Relaxed surfaces of Ni2AlGa2 (P-3m1)

Miller indices refer to the conventional cell with roughly a = 4.0 Å, c = 4.8 Å. A slab's termination, or an adsorbate's site, needn't be the most stable one. Unless it was free, the lattice is the bulk crystal's, which may come from another functional.

A (0001) slab (3 Al, 6 Ga and 6 Ni atoms), relaxed in PBEsol:
15
Lattice="4.0145 0 0 -2.0072 3.4766 0 0 0 27.0543" pbc="T T F"
Ga 0 2.318 7.041
Ni 2.007 1.159 7.959
Al 0 0 8.624
Ni 0 2.318 9.44
Ga 2.007 1.159 10.396
Ga 0 2.318 11.814
Ni 2.007 1.159 12.84
Al 0 0 13.527
Ni 0 2.318 14.214
Ga 2.007 1.159 15.24
Ga 0 2.318 16.658
Ni 2.007 1.159 17.614
Al 0 0 18.43
Ni 0 2.318 19.096
Ga 2.007 1.159 20.013

A (01-11) slab (6 Al, 12 Ga and 12 Ni atoms), relaxed in PBEsol:
30
Lattice="4.0145 0 0 -2.0072 5.939 0 0 0 29.8155" pbc="T T F"
Ga 2.007 3.434 7.254
Ni 0 4.79 7.492
Al 0 0.164 7.663
Ni 2.007 1.274 8.38
Ga 0 2.744 8.741
Ga 0 5.266 9.84
Ni 0 0.807 10.128
Al 2.007 2.06 10.654
Ni 0 3.28 11.234
Ga 2.007 4.795 11.554
Ga 0 1.317 12.617
Ni 2.007 2.835 12.95
Al 0 4.071 13.507
Ni 2.007 5.303 14.034
Ga 2.007 0.884 14.371
Ga 2.007 3.353 15.444
Ni 0 4.873 15.781
Al 0 0.166 16.309
Ni 2.007 1.402 16.866
Ga 0 2.92 17.199
Ga 0 5.381 18.261
Ni 0 0.957 18.581
Al 2.007 2.177 19.162
Ni 0 3.43 19.687
Ga 2.007 4.91 19.975
Ga 0 1.493 21.075
Ni 2.007 2.963 21.435
Al 0 4.073 22.152
Ni 2.007 5.386 22.324
Ga 2.007 0.802 22.562

A (11-20) slab (6 Al, 12 Ga and 12 Ni atoms), relaxed in PBEsol:
30
Lattice="4.8151 0 0 0 6.9533 0 0 0 24.0162" pbc="T T F"
Al 0 3.477 6.95
Ga 3.089 1.126 6.956
Ga 1.726 5.828 6.956
Ni 0.663 1.144 7.058
Ni 4.152 5.809 7.058
Al 0 0 9.02
Ga 1.727 2.316 8.96
Ni 4.132 2.339 9.029
Ni 0.683 4.614 9.029
Ga 3.088 4.637 8.96
Ni 0.684 1.164 11.008
Ga 3.087 1.164 11
Al 0 3.477 11.014
Ga 1.728 5.789 11
Ni 4.131 5.789 11.008
Al 0 0 13.002
Ga 1.728 2.313 13.017
Ni 4.131 2.313 13.008
Ni 0.684 4.64 13.008
Ga 3.087 4.641 13.017
Ni 0.683 1.137 14.987
Al 0 3.477 14.997
Ni 4.132 5.816 14.987
Ga 3.088 1.161 15.056
Ga 1.727 5.793 15.056
Ni 4.152 2.332 16.958
Ni 0.663 4.621 16.958
Al 0 0 17.066
Ga 1.726 2.351 17.06
Ga 3.089 4.602 17.06

A (10-10) slab (4 Al, 8 Ga and 8 Ni atoms), relaxed in PBEsol with the first 7 atoms held:
20
Lattice="4.0145 0 0 0 4.8151 0 0 0 26.7276" pbc="T T F"
Ga 2.007 1.722 11.626
Ni 2.007 4.134 11.626
Al 0 0 12.784
Ni 2.007 0.681 13.943
Ga 2.007 3.093 13.943
Ga 0 1.722 15.102
Ni 0 4.134 15.102
Ga 2.007 3.122 7.133
Ni 2.007 0.704 7.154
Ga 0 1.696 8.045
Ni 0 4.133 8.102
Al 2.007 0.015 9.348
Ga 0 3.088 10.41
Ni 0 0.688 10.478
Al 2.007 0.019 16.281
Ga 0 3.08 17.354
Ni 0 0.682 17.458
Ga 2.007 1.75 18.614
Ni 2.007 4.15 18.626
Al 0 4.491 19.694

A (01-12) slab (6 Al, 12 Ga and 12 Ni atoms), relaxed in PBEsol:
30
Lattice="4.0145 0 0 0 8.4577 0 0 0 24.0757" pbc="T T F"
Al 2.007 5.686 6.876
Ga 2.007 0.004 6.995
Ni 0 4.366 7.111
Ga 2.007 2.942 7.217
Ni 0 6.978 7.221
Al 0 0.031 9.023
Ga 0 2.877 8.962
Ni 2.007 7.108 9.016
Ni 2.007 1.364 9.139
Ga 0 5.617 9.176
Ni 0 1.514 10.936
Al 2.007 2.866 11.029
Ga 2.007 5.748 10.979
Ni 0 4.212 11.144
Ga 2.007 8.428 11.13
Ga 0 0.146 12.946
Ni 2.007 4.362 12.932
Al 0 5.709 13.047
Ga 0 2.827 13.097
Ni 2.007 7.061 13.14
Ga 2.007 2.957 14.9
Ni 0 7.211 14.936
Al 2.007 0.086 15.053
Ni 0 1.466 15.059
Ga 2.007 5.698 15.114
Ni 2.007 1.596 16.855
Ga 0 5.633 16.859
Ni 2.007 4.209 16.964
Ga 0 0.113 17.081
Al 0 2.889 17.199

A (02-21) slab (14 Al, 28 Ga and 28 Ni atoms), relaxed in PBEsol:
70
Lattice="4.0145 0 0 0 20.4769 0 0 0 25.4252" pbc="T T F"
Al 0 0.316 6.957
Ga 2.007 3.408 7.34
Ga 0 13.718 7.435
Ni 2.007 1.018 7.862
Ni 2.007 14.919 7.938
Ni 0 4.673 7.958
Ni 0 11.332 8.014
Al 2.007 5.876 8.486
Ga 2.007 12.549 8.516
Al 0 16.162 8.477
Ga 2.007 19.245 8.648
Ga 0 2.414 8.682
Ga 0 9.031 8.716
Ni 0 0.138 9.418
Ni 2.007 10.343 9.366
Ni 2.007 17.013 9.438
Ni 0 6.762 9.456
Ga 2.007 8.106 10.216
Ga 0 18.361 10.218
Al 2.007 1.179 10.271
Al 0 11.41 10.301
Ga 2.007 14.733 10.322
Ga 0 4.522 10.372
Ni 2.007 5.861 11.026
Ni 0 16.103 11.003
Ni 2.007 12.467 11.123
Ni 0 2.233 11.166
Al 2.007 17.149 11.845
Ga 2.007 3.595 11.889
Al 0 6.92 11.877
Ga 2.007 10.184 11.91
Ga 0 13.828 11.854
Ga 0 20.429 11.936
Ni 2.007 1.326 12.665
Ni 0 11.567 12.673
Ni 2.007 7.922 12.753
Ni 0 18.163 12.76
Ga 0 9.305 13.515
Al 2.007 12.569 13.548
Ga 0 15.894 13.536
Ga 2.007 19.537 13.489
Al 0 2.34 13.58
Ga 2.007 5.662 13.571
Ni 0 7.022 14.302
Ni 2.007 17.257 14.259
Ni 2.007 3.387 14.422
Ni 0 13.629 14.399
Ga 0 4.757 15.103
Al 2.007 8.08 15.124
Ga 2.007 14.967 15.054
Ga 2.007 1.128 15.208
Ga 0 11.384 15.209
Al 0 18.31 15.154
Ni 0 2.476 15.988
Ni 2.007 12.727 15.969
Ni 2.007 19.352 16.008
Ni 0 9.147 16.06
Ga 2.007 10.458 16.71
Ga 2.007 17.076 16.743
Ga 0 0.244 16.778
Al 2.007 3.328 16.949
Ga 0 6.941 16.909
Al 0 13.613 16.939
Ni 2.007 8.158 17.411
Ni 0 4.571 17.487
Ni 2.007 14.817 17.467
Ni 0 18.472 17.563
Ga 2.007 5.771 17.991
Ga 0 16.082 18.085
Al 2.007 19.173 18.468
